Relaxed crystal structures

Rh2SnBi (P-6m2), relaxed in r2SCAN:
{"group": "P-6m2", "cell": {"a": 4.036, "c": 5.676}, "sites": [["Rh", "2g", 0, 0, 0.2446], ["Sn", "1c", "1/3", "2/3", 0], ["Bi", "1f", "2/3", "1/3", 0.5]]}

Ni2BiS (Pmma), relaxed in r2SCAN:
{"group": "Pmma", "cell": {"a": 5.442, "b": 3.955, "c": 6.789}, "sites": [["Ni", "2a", 0, 0, 0], ["Ni", "2f", 0.25, 0.5, 0.1262], ["Bi", "2f", 0.25, 0.5, 0.7506], ["S", "2e", 0.25, 0, 0.26]]}

CsHg2Bi (Pnma), relaxed in r2SCAN:
{"group": "Pnma", "cell": {"a": 9.063, "b": 5.516, "c": 11.688}, "sites": [["Cs", "4c", 0.1772, 0.25, 0.1967], ["Hg", "4c", 0.1268, 0.25, 0.8629], ["Hg", "4c", 0.3293, 0.25, 0.4867], ["Bi", "4c", 0.4965, 0.25, 0.9343]]}

CsHg2Bi (Pnma), relaxed in r2SCAN:
{"group": "Pnma", "cell": {"a": 12.56, "b": 5.21, "c": 10.982}, "sites": [["Cs", "4c", 0.1253, 0.75, 0.2375], ["Hg", "4c", 0.3165, 0.25, 0.3655], ["Hg", "4c", 0.1404, 0.25, 0.5225], ["Bi", "4c", 0.4251, 0.25, 0.1311]]}

Pd2BiTe (P-6m2), relaxed in r2SCAN:
{"group": "P-6m2", "cell": {"a": 4.247, "c": 5.683}, "sites": [["Pd", "2g", 0, 0, 0.2514], ["Bi", "1c", "1/3", "2/3", 0], ["Te", "1f", "2/3", "1/3", 0.5]]}
